Relaxed structures: P63/mmc AuSn(10-11) on Pm-3n V3Ge(100)

3 cells of AuSn(10-11) on 4 of V3Ge(100), with [01-1-1] along [010]; the film is strained by +2.9% and −0.6% in the plane and −1.3% along its normal. The learned potential PET-MAD placed the film on the substrate, for up to three pairs of terminations. DFT then relaxed up to 6 Å on each side of the interface, with the rest of the substrate held and the rest of the film rigid, and the same atoms of each slab alone.

The interface (24 Au, 20 Ge, 24 Sn and 60 V atoms), relaxed in r2SCAN+rVV10:
128
Lattice="9.4596 0 0 0 9.4596 0 0 0 35.84" pbc="T T F"
V 3.694 -0.001 6.945
V 8.423 -0.001 6.945
Ge 2.359 2.366 6.877
Ge 7.089 2.366 6.877
V 1.033 4.729 6.946
V 3.694 4.729 6.945
V 5.763 4.729 6.946
V 8.423 4.729 6.945
Ge 2.359 7.096 6.877
Ge 7.089 7.096 6.877
V 1.033 9.459 6.946
V 5.763 9.459 6.946
V 4.727 2.366 7.915
V 9.457 2.366 7.915
V 4.727 7.096 7.915
V 9.457 7.096 7.915
V 2.361 1.178 9.209
V 7.09 1.178 9.209
V 2.363 3.553 9.209
V 7.093 3.553 9.209
V 2.361 5.908 9.209
V 7.09 5.908 9.209
V 2.363 8.282 9.209
V 7.093 8.282 9.209
Ge 4.727 0 9.277
Ge 9.457 0 9.277
Ge 4.727 4.73 9.277
Ge 9.457 4.73 9.277
V 0 2.365 10.364
V 4.73 2.365 10.364
V 0 7.095 10.364
V 4.73 7.095 10.364
V 1.182 0 11.561
V 3.547 0 11.561
V 5.912 0 11.561
V 8.277 0 11.561
Ge 2.365 2.365 11.561
Ge 7.095 2.365 11.561
V 1.182 4.73 11.561
V 3.547 4.73 11.561
V 5.912 4.73 11.561
V 8.277 4.73 11.561
Ge 2.365 7.095 11.561
Ge 7.095 7.095 11.561
V 4.724 2.378 12.747
V 0.004 7.098 12.738
V 4.73 7.104 12.737
V 9.456 2.368 12.753
Ge 4.709 0.015 13.897
Ge 9.458 0.008 13.924
V 2.352 1.191 13.912
V 7.088 1.212 13.942
V 2.364 3.554 13.905
V 7.088 3.555 13.905
Ge 4.732 4.744 13.899
Ge 9.455 4.74 13.913
V 2.354 5.923 13.906
V 7.099 5.933 13.925
V 2.361 8.267 13.932
V 7.087 8.303 13.869
V 4.696 2.424 15.231
V 9.408 2.389 15.225
V 0.034 7.099 15.198
V 4.759 7.092 15.198
V 5.841 0.003 16.186
Ge 2.302 2.376 16.167
Ge 7.045 2.436 16.249
V 3.581 4.703 16.242
V 5.9 4.802 16.244
Ge 2.41 7.03 16.222
Ge 7.159 7.199 16.175
V 3.59 0.029 16.281
V 8.31 0.053 16.275
V 8.266 4.747 16.253
V 1.142 4.752 16.27
V 1.131 9.407 16.313
V 9.346 2.232 17.546
V 0.095 6.945 17.52
V 4.914 7.324 17.482
V 4.666 2.16 17.563
Au 6.82 0.915 18.564
Au 2.309 1.264 18.586
Au 7.147 6.204 18.561
Au 2.595 7.966 18.632
Au 4.927 4.622 18.737
Sn 2.384 3.95 18.815
Au 9.261 4.521 18.833
Sn 9.317 9.325 18.981
Sn 7.064 3.316 19.928
Sn 4.521 0.459 19.957
Sn 0.665 6.717 20.253
Sn 4.773 6.922 20.267
Au 0.413 2.159 20.555
Au 7.25 8.271 20.598
Au 2.852 5.025 21.314
Sn 1.353 0.349 22.471
Sn 4.581 3.354 22.573
Sn 7.755 6.423 22.564
Au 4.281 0.533 22.689
Au 7.434 3.473 22.673
Sn 7.091 0.666 22.787
Sn 0.773 3.784 22.842
Au 1.183 6.771 22.888
Sn 3.942 7.238 23.045
Au 2.611 2.17 24.273
Au 5.764 5.323 24.273
Au 8.917 8.476 24.273
Sn 4.376 0.414 25.674
Sn 7.529 3.568 25.674
Sn 1.223 6.721 25.674
Au 7.242 0.697 25.814
Au 0.936 3.85 25.814
Au 4.089 7.003 25.814
Sn 0.643 0.988 25.972
Sn 3.796 4.141 25.972
Sn 6.95 7.294 25.972
Au 5.563 2.385 27.402
Au 8.716 5.538 27.402
Au 2.41 8.691 27.402
Sn 7.344 0.614 28.711
Sn 1.038 3.767 28.711
Sn 4.191 6.92 28.711
Au 0.566 1.084 28.765
Au 3.72 4.238 28.765
Au 6.873 7.391 28.765
Sn 3.449 1.353 29.038
Sn 6.603 4.506 29.038
Sn 0.296 7.659 29.038

The strained slab of P63/mmc AuSn(10-11) alone (24 Au and 24 Sn atoms), relaxed in r2SCAN+rVV10:
48
Lattice="9.4596 0 0 0 9.4596 0 0 0 24" pbc="T T F"
Au 6.205 1.801 6.867
Au 9.359 4.954 6.867
Au 3.052 8.107 6.868
Sn 7.996 0.011 7.471
Sn 1.69 3.164 7.471
Sn 4.843 6.317 7.471
Au 1.236 0.464 7.866
Au 4.389 3.617 7.866
Au 7.542 6.77 7.865
Sn 4.035 0.818 8.1
Sn 7.188 3.971 8.1
Sn 0.881 7.125 8.101
Au 9.054 2.11 9.357
Au 2.747 5.263 9.357
Au 5.901 8.417 9.357
Sn 1.37 0.335 10.749
Sn 4.524 3.489 10.749
Sn 7.677 6.642 10.749
Au 4.237 0.622 10.896
Au 7.391 3.775 10.895
Au 1.084 6.928 10.896
Sn 7.112 0.9 11.046
Sn 0.806 4.053 11.046
Sn 3.959 7.206 11.046
Au 2.584 2.275 12.445
Au 5.737 5.428 12.445
Au 8.89 8.581 12.445
Sn 4.349 0.52 13.846
Sn 7.503 3.673 13.846
Sn 1.196 6.826 13.846
Au 7.216 0.802 13.986
Au 0.909 3.955 13.986
Au 4.062 7.109 13.986
Sn 0.617 1.093 14.144
Sn 3.77 4.246 14.144
Sn 6.923 7.399 14.144
Au 5.536 2.49 15.575
Au 8.689 5.643 15.575
Au 2.383 8.797 15.575
Sn 7.317 0.719 16.883
Au 0.54 1.19 16.937
Sn 1.011 3.872 16.883
Au 3.693 4.343 16.937
Sn 4.164 7.025 16.883
Au 6.846 7.496 16.937
Sn 3.423 1.458 17.211
Sn 6.576 4.611 17.211
Sn 0.27 7.764 17.211

The interface (24 Au, 20 Ge, 24 Sn and 60 V atoms), relaxed in r2SCAN+rVV10:
128
Lattice="9.4596 0 0 0 9.4596 0 0 0 35.84" pbc="T T F"
V 3.694 -0.001 6.832
V 8.423 -0.001 6.832
Ge 2.359 2.366 6.764
Ge 7.089 2.366 6.764
V 1.033 4.729 6.833
V 3.694 4.729 6.832
V 5.763 4.729 6.833
V 8.423 4.729 6.832
Ge 2.359 7.096 6.764
Ge 7.089 7.096 6.764
V 1.033 9.459 6.833
V 5.763 9.459 6.833
V 4.727 2.366 7.802
V 9.457 2.366 7.802
V 4.727 7.096 7.802
V 9.457 7.096 7.802
V 2.361 1.178 9.096
V 7.09 1.178 9.096
V 2.363 3.553 9.096
V 7.093 3.553 9.096
V 2.361 5.908 9.096
V 7.09 5.908 9.096
V 2.363 8.282 9.096
V 7.093 8.282 9.096
Ge 4.727 0 9.165
Ge 9.457 0 9.165
Ge 4.727 4.73 9.165
Ge 9.457 4.73 9.165
V 0 2.365 10.251
V 4.73 2.365 10.251
V 0 7.095 10.251
V 4.73 7.095 10.251
V 1.182 0 11.448
V 3.547 0 11.448
V 5.912 0 11.448
V 8.277 0 11.448
Ge 2.365 2.365 11.448
Ge 7.095 2.365 11.448
V 1.182 4.73 11.448
V 3.547 4.73 11.448
V 5.912 4.73 11.448
V 8.277 4.73 11.448
Ge 2.365 7.095 11.448
Ge 7.095 7.095 11.448
V 0.004 2.389 12.634
V 4.735 2.357 12.623
V 4.722 7.082 12.634
V 9.455 7.107 12.653
Ge 0.007 0.011 13.803
V 2.352 1.183 13.795
V 7.101 1.177 13.781
V 2.359 3.561 13.778
V 7.12 3.552 13.808
Ge 4.751 4.743 13.778
Ge 9.458 4.743 13.83
V 2.365 5.929 13.81
V 7.089 5.927 13.832
V 2.347 8.268 13.835
V 7.103 8.269 13.803
Ge 4.707 9.436 13.76
V 4.75 2.353 15.023
V 0.058 2.38 15.082
V 4.659 7.103 15.101
V 9.402 7.109 15.145
V 5.877 0.068 16.015
Ge 7.164 2.334 16.071
Ge 2.414 2.38 16.059
V 3.6 4.752 16.059
V 8.301 9.418 16.109
V 1.152 0.069 16.209
V 1.134 4.718 16.207
V 5.872 4.686 16.191
V 8.308 4.787 16.212
Ge 2.278 7.11 16.159
Ge 6.988 7.144 16.152
V 3.577 9.428 16.157
V 4.783 2.322 17.268
V 0.22 2.67 17.495
V 4.43 6.643 17.532
V 9.21 7.334 17.524
Au 2.508 1.021 18.544
Sn 2.919 4.155 18.643
Sn 5.139 9.198 18.623
Sn 7.164 3.226 18.661
Sn 9.131 0.388 18.765
Sn 6.869 6.165 18.808
Au 0.134 5.064 18.876
Sn 2.166 7.685 19.029
Au 4.797 2.248 19.916
Au 0.989 2.672 20.276
Au 4.235 5.925 20.297
Au 7.326 8.647 20.384
Sn 9.244 7.001 21.525
Sn 2.805 0.958 21.646
Sn 5.911 4.141 21.709
Au 8.818 4.195 21.922
Au 2.603 7.554 21.922
Au 5.86 0.991 22.104
Sn 8.628 1.365 22.124
Sn 2.253 4.619 22.141
Sn 5.421 7.668 22.192
Au 4.101 2.779 23.49
Au 7.254 5.933 23.49
Au 0.948 9.086 23.49
Sn 5.889 0.998 24.827
Sn 9.042 4.151 24.827
Sn 2.736 7.304 24.827
Au 8.756 1.282 25.039
Au 2.45 4.436 25.039
Au 5.603 7.589 25.039
Sn 2.132 1.599 25.184
Sn 5.285 4.752 25.184
Sn 8.439 7.905 25.184
Au 7.062 2.979 26.506
Au 0.756 6.132 26.506
Au 3.909 9.285 26.506
Sn 8.93 1.122 27.832
Sn 2.623 4.275 27.832
Sn 5.777 7.428 27.832
Au 2.289 1.459 28.093
Au 5.442 4.612 28.093
Au 8.596 7.765 28.093
Sn 5.019 1.879 28.345
Sn 8.172 5.032 28.345
Sn 1.866 8.185 28.345
Au 6.782 0.116 29.148
Au 0.475 3.269 29.148
Au 3.628 6.422 29.148

The strained slab of P63/mmc AuSn(10-11) alone (24 Au and 24 Sn atoms), relaxed in r2SCAN+rVV10:
48
Lattice="9.4596 0 0 0 9.4596 0 0 0 24" pbc="T T F"
Sn 9.416 0.435 6.705
Sn 3.109 3.587 6.704
Sn 6.263 6.74 6.705
Au 2.808 0.652 7.094
Sn 5.476 1.138 7.128
Au 5.961 3.805 7.094
Sn 8.63 4.291 7.127
Au 9.115 6.958 7.095
Sn 2.323 7.445 7.128
Au 1.003 2.582 8.336
Au 4.156 5.735 8.334
Au 7.309 8.889 8.334
Sn 2.771 0.876 9.844
Sn 5.923 4.03 9.844
Sn 9.076 7.183 9.844
Au 5.659 1.099 9.986
Au 8.812 4.253 9.986
Au 2.505 7.405 9.986
Sn 8.554 1.348 10.098
Sn 2.248 4.502 10.099
Sn 5.401 7.655 10.098
Au 4.042 2.786 11.549
Au 7.195 5.939 11.549
Au 0.889 9.092 11.549
Sn 5.83 1.004 12.886
Sn 8.983 4.157 12.886
Sn 2.677 7.311 12.886
Au 8.697 1.289 13.098
Au 2.391 4.442 13.098
Au 5.544 7.596 13.098
Sn 2.073 1.605 13.243
Sn 5.227 4.759 13.243
Sn 8.38 7.912 13.243
Au 7.003 2.986 14.565
Au 0.697 6.139 14.565
Au 3.85 9.292 14.565
Sn 8.871 1.129 15.891
Sn 2.564 4.282 15.891
Sn 5.718 7.435 15.891
Au 2.231 1.466 16.152
Au 5.384 4.619 16.152
Au 8.537 7.772 16.152
Sn 4.96 1.885 16.404
Sn 8.114 5.038 16.404
Sn 1.807 8.191 16.404
Au 6.723 0.122 17.206
Au 0.416 3.276 17.206
Au 3.57 6.429 17.206

The interface (24 Au, 20 Ge, 24 Sn and 60 V atoms), relaxed in r2SCAN+rVV10:
128
Lattice="9.4596 0 0 0 9.4596 0 0 0 35.84" pbc="T T F"
V 4.724 2.364 6.672
V 9.454 2.364 6.672
V 4.724 7.093 6.672
V 9.454 7.093 6.672
Ge 4.727 -0.001 7.614
Ge 9.457 -0.001 7.614
Ge 4.727 4.729 7.614
Ge 9.457 4.729 7.614
V 2.363 1.23 7.831
V 7.093 1.23 7.831
V 2.363 3.496 7.819
V 7.093 3.496 7.819
V 2.363 5.96 7.831
V 7.093 5.96 7.831
V 2.363 8.226 7.819
V 7.093 8.226 7.819
V 0.002 2.365 8.796
V 4.731 2.365 8.796
V 0.002 7.095 8.796
V 4.731 7.095 8.796
V 1.189 0.002 10.075
V 3.545 0.002 10.075
V 5.918 0.002 10.075
V 8.275 0.002 10.075
Ge 2.367 2.367 10.15
Ge 7.097 2.367 10.15
V 1.189 4.731 10.075
V 3.545 4.732 10.075
V 5.918 4.731 10.075
V 8.275 4.732 10.075
Ge 2.367 7.097 10.15
Ge 7.097 7.097 10.15
V 0.003 2.365 11.274
V 4.733 2.365 11.274
V 0.003 7.095 11.274
V 4.733 7.095 11.274
Ge 4.732 0.002 12.44
Ge 9.457 0.007 12.435
V 2.363 3.556 12.449
Ge -0.001 4.73 12.423
Ge 4.731 4.736 12.428
V 2.366 5.907 12.445
V 2.365 8.293 12.445
V 2.359 1.183 12.455
V 7.097 1.177 12.457
V 7.098 3.557 12.45
V 7.095 5.917 12.456
V 7.097 8.283 12.46
V 4.722 2.373 13.63
V 9.451 2.374 13.641
V 4.736 7.098 13.641
V 9.443 7.096 13.625
V 1.178 0.02 14.785
V 3.533 0.018 14.786
V 5.904 0.009 14.833
V 8.262 -0.001 14.791
Ge 2.346 2.383 14.836
Ge 7.094 2.365 14.808
V 1.174 4.744 14.762
V 3.552 4.737 14.777
V 5.908 4.739 14.792
V 8.269 4.736 14.768
Ge 2.362 7.113 14.78
Ge 7.082 7.101 14.864
V 4.716 2.385 15.963
V 4.721 7.099 16.02
V 9.451 7.117 15.973
V 9.448 2.391 16.064
Ge 4.667 0.014 17.045
Ge 9.436 0.002 17.011
Ge 4.724 4.738 17.042
Ge 0 4.785 17.001
V 7.093 3.541 17.122
V 2.365 5.932 17.07
V 2.341 8.313 17.133
V 2.322 1.22 17.209
V 7.078 1.195 17.189
V 2.346 3.601 17.194
V 7.095 5.885 17.247
V 7.08 8.259 17.288
Au 4.767 2.377 18.569
Au 0.118 7.099 18.591
Au 4.683 7.071 18.664
Sn 9.288 2.414 18.831
Au 7.385 4.072 19.752
Sn 2.299 5.883 19.786
Sn 1.715 9.371 19.797
Au 8.307 9.455 19.827
Sn 5.542 0.101 19.875
Au 2.3 2.765 19.858
Sn 7.233 6.789 20.031
Sn 4.745 4.197 20.562
Au 3.625 7.976 21.281
Au 0.389 4.736 21.376
Au 6.866 1.821 21.615
Sn 2.174 3.008 22.681
Au 8.157 6.591 22.727
Sn 8.581 9.39 22.678
Sn 5.302 6.37 22.791
Au 1.937 0.174 22.856
Au 5.034 3.289 23.11
Sn 1.577 6.78 23.09
Sn 4.761 0.478 23.167
Sn 7.957 3.788 23.185
Au 0.299 1.887 24.49
Au 3.452 5.04 24.49
Au 6.605 8.193 24.49
Sn 2.064 0.132 25.892
Sn 5.217 3.285 25.892
Sn 8.37 6.438 25.892
Au 4.931 0.414 26.031
Au 8.084 3.567 26.031
Au 1.777 6.721 26.031
Sn 7.791 0.705 26.189
Sn 1.485 3.858 26.189
Sn 4.638 7.011 26.189
Au 3.251 2.102 27.62
Au 6.404 5.255 27.62
Au 0.098 8.409 27.62
Sn 5.032 0.331 28.928
Sn 8.186 3.484 28.928
Sn 1.879 6.637 28.928
Au 7.714 0.801 28.983
Au 1.408 3.955 28.983
Au 4.561 7.108 28.983
Sn 1.137 1.07 29.256
Sn 4.291 4.223 29.256
Sn 7.444 7.376 29.256
